Relaxed structures from a DFT study of a neutral C atom on As's site in clean GaAs(110)

They can include metastable forms and reference structures, such as a clean host or a free molecule. Learned potentials proposed many of the starting structures, and made any amorphous part.

A slab (As53CGa54H12, net moment 1 μB), relaxed in r2SCAN+rVV10 with the first 24 atoms held:
120
Lattice="11.9806 0 0 0 11.2954 0 0 0 30" pbc="T T F"
H 0 0.529 6.033
H 3.994 0.529 6.033
H 7.987 0.529 6.033
H 1.997 3.73 6
H 5.99 3.73 6
H 9.984 3.73 6
H 0 6.176 6.033
H 3.994 6.176 6.033
H 7.987 6.176 6.033
H 1.997 9.378 6
H 5.99 9.378 6
H 9.984 9.378 6
As 0 1.412 7.282
As 3.994 1.412 7.282
As 7.987 1.412 7.282
Ga 1.997 2.824 7.282
Ga 5.99 2.824 7.282
Ga 9.984 2.824 7.282
As 0 7.06 7.282
As 3.994 7.06 7.282
As 7.987 7.06 7.282
Ga 1.997 8.472 7.282
Ga 5.99 8.472 7.282
Ga 9.984 8.472 7.282
Ga -0.001 5.566 9.232
Ga 3.994 5.566 9.231
Ga 7.988 5.566 9.232
Ga 0 11.213 9.232
Ga 3.994 11.212 9.228
Ga 7.987 11.213 9.232
As 1.996 4.155 9.299
As 5.991 4.155 9.299
As 9.984 4.154 9.301
As 1.996 9.802 9.3
As 5.991 9.802 9.3
As 9.984 9.802 9.301
As 0 1.325 11.244
As 3.994 1.326 11.236
As 7.987 1.325 11.244
As -0.001 6.972 11.245
As 3.993 6.973 11.243
As 7.988 6.972 11.245
Ga 1.996 2.737 11.278
Ga 5.991 2.737 11.278
Ga 9.984 2.736 11.282
Ga 1.996 8.384 11.281
Ga 5.991 8.384 11.281
Ga 9.984 8.385 11.282
Ga 3.994 5.562 13.247
Ga 3.994 11.21 13.237
As 9.984 4.149 13.27
As 1.996 4.151 13.264
As 5.991 4.151 13.264
Ga 7.988 5.562 13.251
Ga 11.979 5.562 13.251
As 1.995 9.8 13.267
As 5.992 9.8 13.267
As 9.984 9.8 13.269
Ga -0.001 11.213 13.251
Ga 7.988 11.213 13.251
As 3.993 1.326 15.235
As 3.993 6.974 15.248
As 7.989 1.323 15.259
As 11.978 1.323 15.259
Ga 1.995 2.736 15.253
Ga 5.992 2.736 15.253
Ga 9.984 2.741 15.266
As 7.99 6.971 15.256
As 11.978 6.971 15.256
Ga 1.993 8.381 15.255
Ga 5.994 8.381 15.255
Ga 9.984 8.385 15.259
As 1.994 4.162 17.235
As 5.992 4.162 17.235
As 1.993 9.797 17.243
As 5.994 9.797 17.243
Ga 3.993 11.204 17.227
As 9.984 4.159 17.258
Ga -0.001 5.575 17.271
Ga 3.993 5.57 17.254
Ga 7.987 5.576 17.272
As 9.984 9.793 17.255
Ga 7.989 11.212 17.268
Ga 11.978 11.212 17.268
As 3.993 1.319 19.209
Ga 2.002 2.745 19.213
Ga 5.985 2.745 19.213
Ga 9.984 2.731 19.239
Ga 2.004 8.394 19.239
Ga 5.982 8.394 19.239
Ga 9.984 8.378 19.246
As 0.006 1.316 19.276
As 7.981 1.316 19.276
As 0.009 6.958 19.297
As 3.993 6.964 19.266
As 7.978 6.957 19.297
As 2.013 4.141 21.239
As 5.974 4.141 21.239
As 2.022 9.837 21.245
As 5.965 9.837 21.245
As 9.984 9.828 21.243
Ga 3.994 0.02 21.318
As 9.984 4.149 21.254
Ga 3.994 5.578 21.31
Ga 0.014 11.235 21.335
Ga 7.974 11.235 21.335
Ga 0.01 5.561 21.353
Ga 7.978 5.561 21.353
C 3.994 1.481 22.682
Ga 2.178 2.231 22.749
Ga 5.809 2.231 22.749
Ga 2.002 7.985 22.797
Ga 5.985 7.985 22.796
Ga 9.984 7.984 22.803
Ga 9.984 2.324 22.852
As 0.086 1.146 23.487
As 7.901 1.146 23.487
As 0.004 6.807 23.486
As 3.994 6.79 23.468
As 7.983 6.808 23.486

A slab (As53CGa54H12, net moment 0.7 μB), relaxed in r2SCAN+rVV10 with the first 24 atoms held:
120
Lattice="11.9806 0 0 0 11.2954 0 0 0 30" pbc="T T F"
H 0 0.529 6.033
H 3.994 0.529 6.033
H 7.987 0.529 6.033
H 1.997 3.73 6
H 5.99 3.73 6
H 9.984 3.73 6
H 0 6.176 6.033
H 3.994 6.176 6.033
H 7.987 6.176 6.033
H 1.997 9.378 6
H 5.99 9.378 6
H 9.984 9.378 6
As 0 1.412 7.282
As 3.994 1.412 7.282
As 7.987 1.412 7.282
Ga 1.997 2.824 7.282
Ga 5.99 2.824 7.282
Ga 9.984 2.824 7.282
As 0 7.06 7.282
As 3.994 7.06 7.282
As 7.987 7.06 7.282
Ga 1.997 8.472 7.282
Ga 5.99 8.472 7.282
Ga 9.984 8.472 7.282
Ga 0 5.568 9.233
Ga 3.994 5.566 9.231
Ga 7.986 5.566 9.231
Ga 0 11.214 9.233
Ga 3.994 11.216 9.233
Ga 7.987 11.216 9.233
As 1.996 4.156 9.298
As 5.99 4.153 9.303
As 9.984 4.156 9.298
As 1.997 9.802 9.301
As 5.99 9.803 9.299
As 9.983 9.802 9.301
As 0 1.327 11.243
As 3.992 1.33 11.243
As 7.988 1.33 11.242
As 0 6.977 11.242
As 3.994 6.973 11.239
As 7.987 6.973 11.239
Ga 1.994 2.742 11.282
Ga 5.99 2.742 11.293
Ga 9.986 2.742 11.281
Ga 1.998 8.388 11.286
Ga 5.99 8.387 11.28
Ga 9.982 8.388 11.286
Ga 3.993 5.566 13.247
Ga 7.987 5.566 13.248
As 1.992 4.156 13.265
As 5.99 4.152 13.284
As 9.988 4.156 13.264
Ga 0 5.578 13.256
As 1.997 9.805 13.269
As 5.99 9.806 13.259
As 9.983 9.805 13.269
Ga 0 11.218 13.255
Ga 3.994 11.22 13.252
Ga 7.986 11.22 13.252
As 7.988 1.333 15.25
As 3.992 6.984 15.236
As 7.987 6.984 15.236
As 0 1.314 15.264
As 3.992 1.333 15.25
Ga 1.991 2.743 15.261
Ga 5.99 2.745 15.293
Ga 9.989 2.743 15.261
As 0 6.993 15.256
Ga 2.004 8.404 15.274
Ga 5.99 8.397 15.256
Ga 9.976 8.404 15.274
As 2 4.164 17.235
As 9.98 4.164 17.235
As 5.99 9.817 17.234
As 5.99 4.172 17.272
Ga -0.001 5.576 17.263
Ga 4.001 5.592 17.252
Ga 7.978 5.592 17.253
As 2.026 9.811 17.271
As 9.953 9.81 17.27
Ga -0.001 11.194 17.283
Ga 4.015 11.261 17.288
Ga 7.964 11.261 17.288
Ga 1.998 2.727 19.223
Ga 9.98 2.727 19.223
Ga 5.989 8.392 19.217
As -0.001 1.301 19.271
As 4.052 1.391 19.271
As 7.927 1.391 19.27
As 4.025 6.925 19.283
As 7.954 6.924 19.284
As -0.001 6.994 19.253
Ga 2.035 8.379 19.264
Ga 9.943 8.378 19.264
Ga 5.989 2.992 19.437
C 5.988 4.183 21.084
As 2.061 4.21 21.161
As 9.917 4.21 21.161
Ga 4.322 5.342 21.238
Ga 7.655 5.341 21.24
As 5.989 9.837 21.219
Ga 4.015 0.01 21.332
Ga 7.964 0.01 21.332
Ga 11.979 5.578 21.282
As 2.03 9.83 21.258
As 9.948 9.83 21.258
Ga -0.001 11.219 21.349
Ga 5.985 2.734 22.437
Ga 2.002 2.383 22.73
Ga 9.977 2.381 22.73
Ga 2.04 7.89 22.722
Ga 9.936 7.89 22.722
Ga 5.988 7.951 22.74
As 7.862 1.41 23.346
As 4.046 6.68 23.341
As 7.931 6.68 23.341
As -0.001 1.22 23.444
As 4.116 1.407 23.35
As 11.979 6.788 23.423

A slab (As53CGa54H12, net moment 0.4 μB), relaxed in r2SCAN+rVV10 with the first 24 atoms held:
120
Lattice="11.9806 0 0 0 11.2954 0 0 0 30" pbc="T T F"
H 0 0.529 6.033
H 3.994 0.529 6.033
H 7.987 0.529 6.033
H 1.997 3.73 6
H 5.99 3.73 6
H 9.984 3.73 6
H 0 6.176 6.033
H 3.994 6.176 6.033
H 7.987 6.176 6.033
H 1.997 9.378 6
H 5.99 9.378 6
H 9.984 9.378 6
As 0 1.412 7.282
As 3.994 1.412 7.282
As 7.987 1.412 7.282
Ga 1.997 2.824 7.282
Ga 5.99 2.824 7.282
Ga 9.984 2.824 7.282
As 0 7.06 7.282
As 3.994 7.06 7.282
As 7.987 7.06 7.282
Ga 1.997 8.472 7.282
Ga 5.99 8.472 7.282
Ga 9.984 8.472 7.282
Ga 0.001 5.567 9.233
Ga 3.993 5.565 9.231
Ga 7.985 5.567 9.233
Ga 3.993 11.22 9.244
Ga 7.988 11.217 9.234
Ga 11.979 11.217 9.234
As 1.997 4.152 9.299
As 5.99 4.152 9.299
As 9.984 4.156 9.298
As 1.997 9.806 9.298
As 5.99 9.806 9.298
As 9.984 9.803 9.298
As 7.99 1.328 11.244
As 11.976 1.328 11.244
As 0.002 6.977 11.24
As 3.993 6.977 11.235
As 7.985 6.977 11.241
As 3.993 1.323 11.268
Ga 1.997 2.738 11.283
Ga 5.989 2.738 11.283
Ga 9.983 2.75 11.286
Ga 1.998 8.391 11.28
Ga 5.988 8.391 11.28
Ga 9.983 8.388 11.28
Ga 3.993 5.577 13.247
As 1.998 4.16 13.258
As 5.988 4.16 13.258
As 9.983 4.173 13.267
Ga 0.009 5.583 13.259
Ga 7.976 5.583 13.259
As 1.997 9.806 13.262
As 5.989 9.806 13.262
As 9.983 9.788 13.27
Ga 3.993 11.22 13.299
Ga 7.99 11.214 13.254
Ga 11.976 11.214 13.254
As 0.007 1.33 15.244
As 7.978 1.331 15.244
Ga 2.014 2.747 15.249
Ga 5.97 2.747 15.249
Ga 9.982 2.731 15.243
As 3.993 6.986 15.245
As 3.992 1.318 15.317
As 0.03 6.981 15.27
As 7.955 6.981 15.27
Ga 2.02 8.433 15.281
Ga 5.964 8.433 15.281
Ga 9.982 8.365 15.267
As 9.982 4.156 17.215
Ga 3.991 5.56 17.242
As 9.982 9.817 17.219
As 2.057 9.887 17.247
As 5.927 9.887 17.247
As 2.029 4.101 17.264
As 5.955 4.101 17.264
Ga 0.029 5.53 17.262
Ga 7.954 5.53 17.262
Ga 0.008 11.221 17.268
Ga 7.975 11.221 17.267
Ga 3.991 0.164 17.546
As 0.068 1.361 19.232
C 3.991 1.358 19.181
As 7.914 1.362 19.232
Ga 2.319 2.532 19.179
Ga 5.662 2.532 19.179
Ga 9.981 2.74 19.202
As 0.003 6.971 19.221
As 3.991 6.979 19.232
As 7.979 6.971 19.221
Ga 1.987 8.412 19.183
Ga 5.993 8.412 19.183
Ga 9.981 8.391 19.195
Ga 3.99 0.222 20.876
As 2.036 4.136 21.107
As 5.945 4.136 21.107
As 2.055 9.922 21.109
As 5.926 9.922 21.109
As 9.981 4.188 21.188
As 9.98 9.846 21.175
Ga 0.036 5.568 21.255
Ga 3.99 5.6 21.307
Ga 7.944 5.568 21.255
Ga 0.008 11.257 21.266
Ga 7.971 11.257 21.266
Ga 2 2.363 22.731
Ga 5.977 2.363 22.731
Ga 9.979 7.98 22.706
Ga 2.033 8.09 22.683
Ga 5.945 8.089 22.683
Ga 9.979 2.348 22.756
As 3.989 1.103 23.223
As 0.004 1.177 23.419
As 7.974 1.178 23.419
As 0.047 6.862 23.358
As 3.989 6.881 23.412
As 7.931 6.862 23.358

A slab (As53CGa54H12), relaxed in r2SCAN+rVV10 with the first 24 atoms held:
120
Lattice="11.9806 0 0 0 11.2954 0 0 0 30" pbc="T T F"
H 0 0.529 6.033
H 3.994 0.529 6.033
H 7.987 0.529 6.033
H 1.997 3.73 6
H 5.99 3.73 6
H 9.984 3.73 6
H 0 6.176 6.033
H 3.994 6.176 6.033
H 7.987 6.176 6.033
H 1.997 9.378 6
H 5.99 9.378 6
H 9.984 9.378 6
As 0 1.412 7.282
As 3.994 1.412 7.282
As 7.987 1.412 7.282
Ga 1.997 2.824 7.282
Ga 5.99 2.824 7.282
Ga 9.984 2.824 7.282
As 0 7.06 7.282
As 3.994 7.06 7.282
As 7.987 7.06 7.282
Ga 1.997 8.472 7.282
Ga 5.99 8.472 7.282
Ga 9.984 8.472 7.282
Ga 0 5.574 9.236
Ga 3.996 5.564 9.231
Ga 7.984 5.564 9.231
Ga 0 11.215 9.231
Ga 3.995 11.218 9.233
Ga 7.985 11.218 9.233
As 5.99 4.146 9.317
As 1.994 4.154 9.299
As 9.986 4.155 9.299
As 1.998 9.805 9.297
As 5.99 9.806 9.294
As 9.982 9.805 9.297
As -0.001 1.312 11.247
As 3.994 1.33 11.241
As 7.985 1.33 11.241
As 0 6.991 11.242
As 3.995 6.977 11.234
As 7.984 6.977 11.234
Ga 1.992 2.737 11.282
Ga 5.989 2.744 11.327
Ga 9.986 2.737 11.281
Ga 2.007 8.399 11.286
Ga 5.989 8.393 11.275
Ga 9.972 8.399 11.286
Ga 4.011 5.572 13.242
Ga 7.966 5.572 13.242
Ga 11.979 5.558 13.232
As 5.989 4.144 13.331
As 2.003 4.156 13.254
As 9.975 4.156 13.254
As 2.028 9.803 13.28
As 5.989 9.81 13.255
As 9.951 9.803 13.28
Ga 11.979 11.186 13.255
Ga 4.017 11.257 13.274
Ga 7.961 11.257 13.273
As 11.979 1.332 15.224
As 11.979 6.973 15.223
Ga 5.987 8.371 15.227
As 4.055 1.409 15.256
As 7.922 1.409 15.256
Ga 2.003 2.736 15.252
Ga 9.972 2.737 15.252
As 4.029 6.912 15.277
As 7.948 6.911 15.277
Ga 2.03 8.343 15.252
Ga 9.946 8.342 15.253
Ga 5.988 2.987 15.541
As 2.066 4.193 17.195
C 5.988 4.168 17.186
As 9.91 4.193 17.195
Ga 4.316 5.343 17.216
Ga 7.657 5.343 17.216
Ga 11.977 5.558 17.223
As 2.006 9.811 17.191
As 5.988 9.817 17.194
As 9.969 9.811 17.191
Ga 3.991 11.246 17.217
Ga 7.982 11.246 17.218
Ga 11.977 11.211 17.22
Ga 5.986 2.99 18.837
As 7.944 6.908 19.15
Ga 2.03 8.352 19.139
Ga 9.941 8.352 19.139
As 11.977 1.337 19.203
As 4.052 1.413 19.163
As 7.921 1.413 19.164
Ga 2.001 2.754 19.154
Ga 9.97 2.754 19.154
As 4.029 6.908 19.15
As 11.977 6.976 19.211
Ga 5.985 8.382 19.172
As 5.985 4.192 21.03
As 2.028 9.848 21.109
As 5.985 9.848 21.144
As 9.943 9.847 21.109
Ga 4.015 0.014 21.216
Ga 7.955 0.014 21.217
As 1.997 4.198 21.157
As 9.974 4.198 21.157
Ga 11.975 11.231 21.236
Ga 4.008 5.62 21.255
Ga 7.962 5.62 21.256
Ga 11.975 5.612 21.276
Ga 5.983 2.386 22.635
Ga 1.989 2.356 22.713
Ga 9.978 2.356 22.713
Ga 2.008 8.038 22.708
Ga 5.984 8.028 22.729
Ga 9.96 8.038 22.708
As 4.006 1.202 23.379
As 7.962 1.202 23.379
As 11.974 1.159 23.382
As 3.991 6.841 23.402
As 7.978 6.84 23.402
As 11.975 6.881 23.392

A slab (As53CGa54H12), relaxed in r2SCAN+rVV10 with the first 24 atoms held:
120
Lattice="11.9806 0 0 0 11.2954 0 0 0 30" pbc="T T F"
H 0 0.529 6.033
H 3.994 0.529 6.033
H 7.987 0.529 6.033
H 1.997 3.73 6
H 5.99 3.73 6
H 9.984 3.73 6
H 0 6.176 6.033
H 3.994 6.176 6.033
H 7.987 6.176 6.033
H 1.997 9.378 6
H 5.99 9.378 6
H 9.984 9.378 6
As 0 1.412 7.282
As 3.994 1.412 7.282
As 7.987 1.412 7.282
Ga 1.997 2.824 7.282
Ga 5.99 2.824 7.282
Ga 9.984 2.824 7.282
As 0 7.06 7.282
As 3.994 7.06 7.282
As 7.987 7.06 7.282
Ga 1.997 8.472 7.282
Ga 5.99 8.472 7.282
Ga 9.984 8.472 7.282
Ga -0.001 5.55 9.217
Ga 4.017 5.563 9.223
Ga 7.961 5.563 9.223
Ga -0.001 11.191 9.227
As 5.99 4.13 9.34
As 2.006 4.155 9.292
As 9.974 4.155 9.292
As 2.024 9.799 9.308
As 5.99 9.805 9.294
As 9.956 9.798 9.309
Ga 4.016 11.248 9.252
Ga 7.963 11.247 9.252
As 11.979 1.326 11.214
As 4.054 1.4 11.244
As 7.924 1.4 11.244
As -0.001 6.97 11.212
Ga 2.003 2.729 11.271
Ga 9.972 2.729 11.271
As 4.03 6.904 11.266
As 7.947 6.904 11.266
Ga 2.031 8.338 11.27
Ga 9.945 8.338 11.271
Ga 5.987 8.365 11.252
Ga 5.988 2.976 11.543
As 2.066 4.183 13.215
C 5.988 4.156 13.197
As 9.911 4.183 13.215
Ga 4.317 5.333 13.196
Ga 7.657 5.333 13.196
Ga 11.977 5.548 13.202
As 2.007 9.801 13.213
As 5.988 9.809 13.219
As 9.968 9.802 13.213
Ga 3.99 11.238 13.201
Ga 7.982 11.238 13.202
Ga 11.977 11.2 13.202
Ga 5.985 2.986 14.856
As 4.051 1.414 15.147
As 7.923 1.413 15.148
As 4.03 6.913 15.126
As 7.943 6.913 15.125
As 11.977 1.339 15.183
Ga 2.001 2.744 15.172
Ga 9.969 2.744 15.172
As 11.977 6.979 15.185
Ga 2.03 8.346 15.164
Ga 9.941 8.346 15.164
Ga 5.985 8.376 15.198
As 5.985 4.165 17.058
As 2.024 9.823 17.125
As 9.946 9.822 17.125
Ga 4.011 11.278 17.145
Ga 7.957 11.277 17.146
As 1.999 4.178 17.158
As 9.971 4.178 17.158
Ga 4.007 5.594 17.178
Ga 7.96 5.594 17.178
Ga 11.974 5.581 17.192
As 5.985 9.831 17.158
Ga 11.974 11.206 17.166
Ga 1.985 2.762 19.135
Ga 5.983 2.768 19.063
Ga 9.98 2.762 19.135
Ga 2 8.431 19.129
Ga 5.983 8.425 19.146
Ga 9.965 8.431 19.129
As 3.988 1.344 19.177
As 7.979 1.344 19.177
As 11.974 1.324 19.176
As 3.989 6.997 19.182
As 7.979 6.997 19.183
As 11.974 7.013 19.179
As 1.984 4.208 21.131
As 5.983 4.204 21.077
As 9.981 4.208 21.131
As 1.993 9.855 21.139
As 9.972 9.855 21.139
Ga 3.987 5.623 21.236
Ga 7.977 5.623 21.236
Ga 11.973 5.639 21.239
As 5.983 9.853 21.151
Ga 3.989 11.279 21.246
Ga 7.976 11.279 21.246
Ga 11.972 11.272 21.25
Ga 1.986 2.384 22.71
Ga 5.981 2.392 22.677
Ga 9.977 2.385 22.71
Ga 1.992 8.021 22.711
Ga 5.981 8.017 22.717
Ga 9.971 8.021 22.711
As 3.991 1.213 23.386
As 7.973 1.214 23.385
As 11.972 1.2 23.394
As 3.986 6.83 23.39
As 7.978 6.83 23.391
As 11.972 6.845 23.394
